Relaxed structures from a DFT study of a C dangling bond (backed by three Si) near the interface of SiO2 on the polar faces of 4H-SiC (model 4)

They can include metastable forms and reference structures, such as a clean host or a free molecule. Learned potentials proposed many of the starting structures, and made any amorphous part.

A reaction's end (C92H7O62Si118, net moment 1 μB), relaxed in HSE06:
279
Lattice="11.0972 0 0 -0.4268 11.089 0 -0.2095 -0.4619 25.8273" pbc="T T T"
C 10.21 9.214 0.571
C 1.638 0.392 0.732
C 9.735 1.127 0.732
C 6.71 1.924 0.696
C 0.76 3.33 0.722
C 8.883 4.13 0.656
C 7.171 9.965 0.676
C 3.767 2.577 0.844
C 5.923 4.718 0.818
C 2.947 5.536 0.786
C 8.04 7.035 0.805
C 5.066 7.741 0.84
C 2.185 8.574 0.77
C 4.179 10.672 0.759
C -0.039 6.297 0.928
Si 6.316 0.156 1.264
Si 8.448 2.378 1.307
Si 10.591 4.563 1.347
Si 1.698 6.803 1.311
Si 9.755 7.536 1.328
Si 0.8 9.746 1.33
Si 8.914 10.462 1.263
Si 3.344 0.844 1.391
Si 0.348 1.609 1.36
Si 2.476 3.821 1.367
Si 7.626 5.309 1.391
Si 4.646 6.008 1.374
Si 6.766 8.245 1.394
Si 5.444 3.06 1.529
Si 3.842 8.979 1.53
C 6.351 0.132 3.201
C 0.363 1.6 3.246
C 8.47 2.354 3.219
C 1.671 6.796 3.235
C 9.757 7.532 3.24
C 0.794 9.727 3.229
C 8.91 10.465 3.188
C 3.354 0.849 3.277
C 2.49 3.816 3.265
C 10.602 4.555 3.25
C 7.625 5.297 3.277
C 4.658 6.019 3.274
C 6.774 8.261 3.276
C 5.478 3.063 3.361
C 3.81 8.991 3.361
Si 9.749 1.107 3.846
Si -0.052 6.294 3.846
Si 1.641 0.364 3.875
Si 6.781 1.836 3.892
Si 3.759 2.576 3.918
Si 0.784 3.325 3.878
Si 8.903 4.063 3.883
Si 5.926 4.8 3.92
Si 2.935 5.544 3.873
Si 8.058 7.029 3.885
Si 5.085 7.745 3.922
Si 2.077 8.504 3.895
Si 10.182 9.246 3.861
Si 7.202 9.99 3.854
Si 4.231 10.731 3.902
C 9.752 1.105 5.745
C -0.056 6.286 5.743
C 1.646 0.367 5.761
C 6.782 1.839 5.779
C 3.776 2.579 5.789
C 0.787 3.322 5.76
C 8.906 4.058 5.768
C 5.927 4.801 5.792
C 2.932 5.544 5.758
C 8.055 7.022 5.77
C 5.076 7.756 5.793
C 2.073 8.505 5.773
C 10.183 9.247 5.751
C 7.201 9.988 5.752
C 4.225 10.727 5.781
Si 8.057 0.612 6.408
Si 5.072 1.354 6.417
Si 2.067 2.096 6.399
Si 10.182 2.825 6.4
Si 7.206 3.565 6.414
Si 4.212 4.309 6.394
Si 1.22 5.05 6.377
Si 9.336 5.785 6.387
Si 6.349 6.525 6.415
Si 3.359 7.268 6.396
Si 0.364 8.01 6.388
Si 8.477 8.752 6.388
Si 5.501 9.489 6.409
Si 2.51 10.232 6.396
Si 10.607 10.97 6.387
C -0.059 -0.113 8.278
C 8.055 0.611 8.304
C 5.075 1.348 8.309
C 2.073 2.105 8.281
C 10.184 2.822 8.302
C 7.209 3.564 8.309
C 4.217 4.303 8.272
C 1.223 5.047 8.261
C 9.33 5.782 8.278
C 6.337 6.524 8.296
C 3.359 7.265 8.28
C 0.364 8.011 8.28
C 8.474 8.75 8.28
C 5.5 9.489 8.307
C 2.512 10.232 8.284
Si 1.656 0.383 8.892
Si 9.754 1.097 8.94
Si 6.78 1.843 8.943
Si 3.788 2.583 8.896
Si 0.793 3.336 8.916
Si 8.918 4.061 8.934
Si 5.917 4.793 8.911
Si 2.935 5.528 8.879
Si -0.056 6.272 8.884
Si 8.043 7.017 8.891
Si 5.061 7.764 8.92
Si 2.082 8.502 8.892
Si 10.18 9.254 8.894
Si 7.208 9.981 8.938
Si 4.215 10.712 8.939
C 2.939 5.513 10.744
C 1.663 0.395 10.76
C 9.748 1.092 10.845
C 6.781 1.844 10.839
C 3.793 2.576 10.765
C 0.792 3.342 10.811
C 8.924 4.065 10.838
C 5.911 4.785 10.793
C -0.051 6.27 10.754
C 8.037 7.014 10.758
C 5.057 7.765 10.813
C 2.083 8.496 10.768
C 10.185 9.259 10.77
C 7.21 9.982 10.839
C 4.214 10.705 10.845
Si 1.668 6.749 11.347
Si 9.762 7.514 11.32
Si 3.368 0.881 11.431
Si 0.368 1.608 11.408
Si 5.471 3.059 11.442
Si 2.525 3.787 11.411
Si 7.614 5.288 11.411
Si 4.626 6.027 11.391
Si 6.776 8.253 11.428
Si 0.811 9.757 11.352
Si 6.353 0.12 11.48
Si 8.486 2.346 11.489
Si 10.629 4.585 11.493
Si 3.761 8.976 11.481
Si 8.915 10.446 11.518
C 9.756 7.511 13.135
C 1.705 6.693 13.186
C 0.853 9.806 13.192
C 3.408 1.038 13.348
C 0.353 1.612 13.263
C 2.644 3.661 13.311
C 7.574 5.274 13.292
C 4.605 6.028 13.259
C 6.782 8.243 13.317
C 6.351 0.121 13.379
C 8.468 2.359 13.41
C 5.31 3.009 13.357
C 10.659 4.611 13.494
C 3.736 8.975 13.452
C 8.924 10.411 13.543
C 3.782 2.575 13.771
Si 8.105 7.015 13.812
Si 1.673 0.424 13.86
Si 5.819 4.773 13.884
Si 2.938 5.457 13.866
Si 0.009 6.481 13.922
Si 5.091 7.706 13.922
Si 1.905 8.425 13.914
Si 10.357 9.104 13.928
Si 9.784 1.107 13.995
Si 6.734 1.861 14.003
Si 0.867 3.283 13.955
Si 8.873 4.116 14.014
Si 4.19 10.755 13.969
Si 7.136 9.935 14.063
H 3.764 2.59 14.863
C 0.388 8.014 15.133
O 8.443 6.98 15.422
O 1.5 0.446 15.506
O 5.657 4.896 15.512
O 2.813 5.43 15.497
O 5.365 7.497 15.536
O 10.06 1.208 15.626
O 6.925 1.914 15.632
O 0.887 3.015 15.598
O 8.619 4.357 15.638
O 4.241 10.662 15.611
O 6.747 9.851 15.687
Si 0.472 1.535 16.164
H 0.393 8.071 16.214
Si 8.461 5.75 16.48
Si 5.608 6.2 16.491
Si 5.433 10.199 16.614
Si 2.897 5.486 17.105
Si 6.717 1.834 17.228
O 7.044 6.022 17.276
O 9.781 5.755 17.398
O 1.445 6.085 17.528
O 4.304 6.257 17.456
O 6.245 0.344 17.568
O 5.514 2.848 17.566
O 0.569 1.448 17.752
O 4.844 9.192 17.766
O 3.199 4.102 17.886
O 8.004 2.016 18.206
Si -0.02 6.212 18.229
Si 4.47 3.426 18.643
O -0.328 7.772 18.558
O 10.504 10.381 19.138
Si 0.242 0.872 19.219
Si 4.568 9.607 19.324
O 3.938 -0.267 19.483
O 3.752 2.284 19.481
O 0.038 5.252 19.55
Si -0.019 8.951 19.618
O 5.402 4.305 19.659
O 10.11 1.765 19.798
Si 8.493 1.962 19.766
O 1.577 9.012 19.789
O 5.957 9.963 20.012
O 1.588 0.945 20.116
Si 3.206 0.975 20.198
O 4.008 8.362 20.209
O 2.233 6.467 20.253
O 7.93 3.376 20.368
O 7.937 0.756 20.712
Si 2.512 8.016 20.653
Si 6.45 3.888 20.835
Si 1.063 5.456 20.767
O 8.259 9.294 20.969
O 10.56 8.473 21.075
Si 7.054 10.344 21.091
O 1.778 4.151 21.408
O 5.83 2.587 21.564
O 8.553 6.759 21.725
O 3.65 1.106 21.763
Si 9.151 8.259 21.809
O 6.547 5.136 21.855
O 0.365 6.168 22.042
O 2.119 8.183 22.233
Si 4.596 2.185 22.499
O 6.533 10.078 22.608
Si 7.469 6.113 22.744
O 3.836 3.561 22.877
Si 2.451 4.35 22.887
Si 1.359 6.991 23.051
O 2.575 5.921 23.321
O 6.612 7.386 23.365
O 9.208 8.539 23.417
Si 6.229 8.951 23.738
O 5.213 1.589 23.881
O 8.206 5.192 23.897
O 4.626 9.049 23.968
O 0.874 1.379 24.138
O 7.67 2.566 24.073
O 10.138 3.329 24.107
O 1.56 3.809 24.09
O 0.023 9.992 24.092
O 2.964 -0.313 24.176
O 0.322 7.4 24.228
Si 10.385 8.635 24.537
Si 8.655 3.763 24.59
Si 1.452 -0.012 24.703
Si 0.463 2.835 24.702
Si 6.279 2.298 24.872
Si 3.456 9.643 24.896
O 7.024 9.447 25.063
O 5.75 3.849 25.245
O 2.439 8.354 25.227
H 9.537 0.678 25.461
H 2.773 5.079 25.524
H 7.794 6.566 25.542
H 3.628 2.122 25.579
H 4.796 7.291 25.576
